Relaxed surfaces of MnNi5 (Cmmm)

Miller indices refer to the conventional cell with roughly a = 3.6 Å, b = 10.6 Å, c = 3.6 Å. A slab's termination, or an adsorbate's site, needn't be the most stable one. Unless it was free, the lattice is the bulk crystal's, which may come from another functional.

A (131) slab (5 Mn and 25 Ni atoms, net moment 33.9 μB), relaxed in RPBE:
30
Lattice="5.0783 0 0 1.279 6.5971 0 0 0 22.6069" pbc="T T F"
Mn 3.798 2.181 7.076
Ni 1.259 2.18 7.191
Ni 2.52 4.391 7.214
Ni 5.081 4.408 7.231
Ni 3.781 6.548 7.184
Ni 1.275 6.554 7.193
Mn 1.253 0.725 9.229
Ni 3.79 0.736 9.218
Ni 2.533 2.94 9.243
Ni 5.055 2.916 9.226
Ni 1.26 5.099 9.239
Ni 3.8 5.115 9.226
Ni 2.521 1.473 11.303
Ni 5.057 1.491 11.322
Ni 3.795 3.641 11.285
Ni 1.253 3.659 11.304
Ni 2.527 5.864 11.303
Mn 5.066 5.864 11.303
Ni 2.515 0.032 13.368
Ni 5.052 0.016 13.381
Ni 1.241 2.192 13.364
Ni 3.797 2.216 13.381
Mn 2.521 4.407 13.378
Ni 5.063 4.395 13.389
Ni 1.255 0.74 15.393
Ni 3.772 0.723 15.376
Ni 2.516 2.952 15.416
Ni 1.272 5.181 15.423
Ni 3.778 5.175 15.414
Mn 5.055 2.951 15.531

A (131) slab with O added as an adsorbate (10 Mn, 50 Ni and 1 O atoms, net moment 66.9 μB), relaxed in RPBE with the first 36 atoms held:
61
Lattice="-3.7993 6.5971 0 -6.3573 -6.5971 0 0 0 22.6069" pbc="T T F"
Mn -6.359 2.181 5.826
Mn -1.281 2.181 5.826
Ni -5.099 -4.417 5.941
Ni -7.655 -0.049 5.934
Ni -5.082 -0.043 5.943
Ni -2.576 -0.049 5.934
Ni -3.82 2.18 5.941
Ni -3.803 6.554 5.943
Ni -6.355 -2.189 5.981
Ni -3.838 -2.206 5.964
Ni -5.076 4.408 5.981
Ni -2.559 4.391 5.964
Ni -6.38 -3.681 7.976
Ni -3.824 -3.657 7.993
Ni -7.635 -1.482 7.976
Ni -5.098 -1.498 7.989
Ni -2.557 -1.482 7.976
Mn -8.903 0.725 7.979
Ni -6.367 0.736 7.968
Mn -3.825 0.725 7.979
Ni -1.289 0.736 7.968
Ni -5.101 2.916 7.976
Ni -2.545 2.94 7.993
Ni -3.819 5.099 7.989
Ni -7.64 -2.956 10.035
Ni -6.361 3.641 10.035
Ni -6.378 -5.106 10.072
Ni -5.104 -2.938 10.054
Ni -8.909 -0.733 10.053
Mn -6.37 -0.733 10.053
Ni -3.831 -0.733 10.053
Mn -1.292 -0.733 10.053
Ni -7.635 1.473 10.053
Ni -5.099 1.491 10.072
Ni -2.557 1.473 10.053
Ni -3.825 3.659 10.054
Ni -5.123 -4.405 12.112
Ni -6.375 -2.203 12.139
Mn -3.837 -2.192 12.137
Ni -7.641 0.031 12.111
Ni -5.106 0.003 12.149
Ni -2.564 0.033 12.113
Ni -0.033 0.014 12.119
Ni -3.842 2.187 12.107
Ni -1.281 2.22 12.136
Ni -5.095 4.389 12.129
Mn -2.561 4.404 12.118
Ni -6.373 2.216 12.151
Ni -7.69 -1.426 14.142
Ni -8.922 0.714 14.119
Ni -6.381 0.718 14.117
Ni -1.302 0.739 14.117
Ni -3.821 0.752 14.13
Ni -3.825 -3.679 14.238
Ni -2.525 -1.398 14.15
Ni -2.56 2.952 14.155
Ni -3.813 5.174 14.159
Mn -6.406 -3.656 14.317
Ni -5.094 -1.396 14.255
Mn -5.097 2.948 14.269
O -5.102 -2.903 15.375

A (131) slab with O added as an adsorbate (10 Mn, 50 Ni and 1 O atoms, net moment 67.1 μB), relaxed in RPBE with the first 36 atoms held:
61
Lattice="-3.7993 6.5971 0 -6.3573 -6.5971 0 0 0 22.6069" pbc="T T F"
Mn -6.359 2.181 5.826
Mn -1.281 2.181 5.826
Ni -5.099 -4.417 5.941
Ni -7.655 -0.049 5.934
Ni -5.082 -0.043 5.943
Ni -2.576 -0.049 5.934
Ni -3.82 2.18 5.941
Ni -3.803 6.554 5.943
Ni -6.355 -2.189 5.981
Ni -3.838 -2.206 5.964
Ni -5.076 4.408 5.981
Ni -2.559 4.391 5.964
Ni -6.38 -3.681 7.976
Ni -3.824 -3.657 7.993
Ni -7.635 -1.482 7.976
Ni -5.098 -1.498 7.989
Ni -2.557 -1.482 7.976
Mn -8.903 0.725 7.979
Ni -6.367 0.736 7.968
Mn -3.825 0.725 7.979
Ni -1.289 0.736 7.968
Ni -5.101 2.916 7.976
Ni -2.545 2.94 7.993
Ni -3.819 5.099 7.989
Ni -7.64 -2.956 10.035
Ni -6.361 3.641 10.035
Ni -6.378 -5.106 10.072
Ni -5.104 -2.938 10.054
Ni -8.909 -0.733 10.053
Mn -6.37 -0.733 10.053
Ni -3.831 -0.733 10.053
Mn -1.292 -0.733 10.053
Ni -7.635 1.473 10.053
Ni -5.099 1.491 10.072
Ni -2.557 1.473 10.053
Ni -3.825 3.659 10.054
Ni -5.108 -4.397 12.138
Ni -6.375 -2.202 12.129
Mn -3.837 -2.2 12.134
Ni -7.626 0.04 12.142
Ni -5.112 0.016 12.137
Ni -2.565 0.028 12.106
Ni -0.023 0.015 12.117
Ni -6.358 2.214 12.106
Ni -3.843 2.195 12.115
Ni -1.281 2.214 12.125
Ni -5.093 4.388 12.136
Mn -2.557 4.408 12.124
Ni -5.098 -1.424 14.145
Ni -2.561 -1.401 14.137
Ni -8.953 0.712 14.131
Ni -3.79 0.737 14.119
Ni -1.302 0.727 14.113
Ni -3.862 -3.644 14.244
Ni -7.659 -1.435 14.154
Ni -6.385 0.705 14.234
Ni -2.564 2.95 14.159
Ni -3.811 5.167 14.163
Mn -6.389 -3.647 14.275
Mn -5.064 2.969 14.298
O -6.343 2.2 15.363

A (111) slab (5 Mn and 25 Ni atoms, net moment 36.5 μB), relaxed in r2SCAN:
30
Lattice="4.9886 0 0 -1.2457 5.4287 0 0 0 25.6022" pbc="T T F"
Ni 3.748 1.444 7.263
Ni 1.253 1.452 7.279
Mn 1.24 4.787 7.829
Ni 3.734 4.879 7.984
Ni 2.507 2.856 8.745
Ni -0.018 2.857 8.764
Ni 1.257 0.882 9.57
Ni 3.723 0.856 9.565
Ni 1.242 4.281 10.36
Mn 3.737 4.285 10.388
Ni 2.491 2.242 11.174
Ni -0.01 2.258 11.186
Ni 1.243 0.296 12
Ni 3.729 0.316 11.999
Mn 1.24 3.71 12.801
Ni 3.734 3.71 12.801
Ni -0.004 1.674 13.603
Ni 2.483 1.695 13.603
Ni -0.011 5.177 14.428
Ni 2.489 5.161 14.416
Ni 1.238 3.138 15.242
Mn 3.731 3.135 15.214
Ni 0.003 1.134 16.037
Ni 2.469 1.109 16.032
Ni 2.498 4.562 16.838
Ni -0.027 4.564 16.857
Ni 3.734 2.541 17.618
Mn 1.24 2.633 17.774
Ni -0.022 0.546 18.339
Ni 2.473 0.539 18.323

A (261) slab (9 Mn and 45 Ni atoms, net moment 66.5 μB), relaxed in r2SCAN with the first 24 atoms held:
54
Lattice="7.4753 0 0 2.4939 7.4859 0 0 0 24.2998" pbc="T T F"
Ni 3.734 3.748 10.087
Ni 6.252 3.74 10.111
Ni 8.692 3.757 10.062
Mn 2.487 1.669 10.674
Ni 4.989 1.666 10.683
Ni 7.461 1.673 10.665
Ni 8.692 7.085 11.237
Ni 3.734 7.076 11.261
Ni 6.252 7.068 11.286
Mn 2.487 4.998 11.849
Ni 7.461 5.001 11.839
Ni 4.989 4.994 11.858
Ni 1.24 2.919 12.436
Ni 6.198 2.927 12.412
Ni 3.758 2.91 12.46
Ni 2.495 0.837 13.033
Ni 4.967 0.843 13.014
Mn 7.469 0.84 13.024
Ni 3.758 6.238 13.635
Ni 8.716 6.247 13.611
Ni 6.198 6.256 13.587
Ni 2.495 4.165 14.208
Ni 4.967 4.172 14.189
Mn 7.469 4.168 14.199
Mn 7.455 6.724 7.141
Ni 2.506 6.636 7.286
Ni 4.909 6.65 7.264
Ni 3.702 4.633 7.767
Ni 6.232 4.611 7.788
Ni 8.713 4.588 7.795
Mn 4.966 2.468 8.222
Ni 2.437 2.529 8.337
Ni 7.48 2.535 8.364
Ni 6.245 0.443 8.931
Ni 1.219 0.478 8.869
Ni 3.718 0.45 8.894
Ni 2.462 5.822 9.493
Mn 4.974 5.838 9.524
Ni 7.474 5.85 9.505
Ni 1.259 2.063 14.767
Ni 3.722 2.088 14.759
Ni 6.214 2.084 14.783
Ni 4.97 7.449 15.389
Ni 2.513 7.454 15.408
Mn 7.483 7.463 15.387
Ni 3.711 5.411 15.906
Ni 6.221 5.401 15.942
Ni 8.754 5.362 15.96
Ni 2.475 3.314 16.491
Ni 7.519 3.303 16.509
Mn 4.989 3.361 16.623
Ni 1.261 1.284 16.992
Ni 3.699 1.276 17.03
Ni 6.264 1.277 17.042

A (152) slab (9 Mn and 45 Ni atoms, net moment 66.4 μB), relaxed in r2SCAN with the first 20 atoms held:
54
Lattice="6.594 0 0 -0.0043 7.8849 0 0 0 25.4712" pbc="T T F"
Ni 6.143 5.522 10.744
Mn 3.758 6.311 10.933
Ni 1.373 7.099 11.122
Ni 5.656 0.003 11.363
Ni 3.289 0.792 11.566
Ni 0.922 1.58 11.768
Ni 5.2 2.369 12.009
Mn 2.816 3.158 12.198
Ni 0.431 3.946 12.387
Ni 4.709 4.735 12.628
Ni 2.342 5.524 12.83
Ni 6.569 6.312 13.032
Ni 4.254 7.101 13.273
Mn 1.873 0.005 13.462
Ni 6.082 0.793 13.651
Ni 3.767 1.582 13.892
Ni 1.4 2.371 14.095
Ni 5.627 3.159 14.297
Ni 3.311 3.948 14.538
Mn 0.926 4.737 14.727
Mn 0.018 7.8 7.177
Ni 4.206 0.829 7.466
Ni 1.875 1.624 7.674
Ni 6.121 2.337 7.824
Ni 3.727 3.139 8.024
Ni 1.435 3.912 8.259
Mn 5.648 4.773 8.272
Ni 3.243 5.516 8.63
Ni 0.946 6.274 8.864
Ni 5.15 7.077 9.015
Ni 2.773 7.842 9.177
Ni 0.494 0.763 9.488
Mn 4.7 1.57 9.693
Ni 2.33 2.376 9.879
Ni 6.585 3.17 10.09
Ni 4.251 3.968 10.283
Ni 1.862 4.731 10.52
Ni 5.144 5.535 14.94
Ni 2.822 6.309 15.177
Ni 0.442 7.089 15.373
Ni 4.699 0.005 15.572
Ni 2.368 0.782 15.775
Mn 6.586 1.599 15.957
Ni 4.218 2.425 16.199
Ni 1.899 3.203 16.453
Ni 6.104 3.966 16.63
Ni 3.748 4.753 16.803
Ni 1.443 5.53 17.035
Mn 5.641 6.3 17.365
Ni 3.259 7.129 17.413
Ni 0.98 0.047 17.637
Ni 5.167 0.831 17.801
Ni 2.828 1.555 17.96
Ni 0.514 2.351 18.165

A (331) slab (10 Mn and 50 Ni atoms, net moment 74.1 μB), relaxed in r2SCAN:
60
Lattice="5.5698 0 0 1.1157 11.1041 0 0 0 23.8688" pbc="T T F"
Mn 5.585 10.124 7.125
Ni 2.622 0.805 7.277
Ni 1.15 2.735 7.265
Ni 5.05 4.607 7.251
Ni 3.334 6.402 7.286
Ni 1.682 8.176 7.299
Mn 4.42 2.356 8.098
Ni 0.557 0.526 8.246
Ni 2.786 4.267 8.196
Ni 1.121 6.06 8.205
Ni 5.016 7.899 8.175
Ni 3.301 9.726 8.155
Ni 3.9 0.179 9.254
Ni 2.217 2.028 9.274
Ni 0.595 3.872 9.3
Mn 4.469 5.73 9.337
Ni 2.768 7.577 9.299
Ni 1.128 9.441 9.271
Ni 5.563 1.697 10.329
Ni 3.895 3.525 10.329
Ni 2.205 5.388 10.347
Mn 4.458 9.087 10.311
Ni 2.754 10.935 10.318
Ni 6.163 7.239 10.356
Mn 3.337 1.349 11.411
Ni 1.631 3.207 11.397
Ni 5.584 5.047 11.432
Ni 3.897 6.914 11.426
Ni 2.211 8.761 11.403
Ni 6.155 10.596 11.402
Ni 1.093 1.021 12.436
Ni 3.896 10.258 12.443
Ni 5.046 2.861 12.472
Mn 3.339 4.719 12.458
Ni 1.638 6.576 12.467
Ni 5.582 8.411 12.466
Ni 4.471 0.68 13.521
Ni 2.782 2.543 13.54
Ni 1.113 4.372 13.54
Ni 1.63 9.933 13.513
Ni 5.038 6.237 13.551
Mn 3.335 8.085 13.558
Mn 2.208 0.338 14.532
Ni 0.512 2.196 14.569
Ni 4.459 4.04 14.594
Ni 2.777 5.889 14.615
Ni 1.094 7.731 14.598
Ni 5.025 9.595 14.57
Ni 6.12 5.542 15.623
Ni 5.556 0.008 15.664
Ni 3.891 1.801 15.673
Ni 4.491 7.447 15.714
Ni 2.777 9.273 15.693
Mn 2.257 3.712 15.771
Ni 1.627 1.461 16.618
Ni 5.527 3.334 16.604
Ni 4.054 5.263 16.592
Ni 6.111 8.996 16.569
Ni 4.459 10.77 16.583
Mn 2.207 7.049 16.743
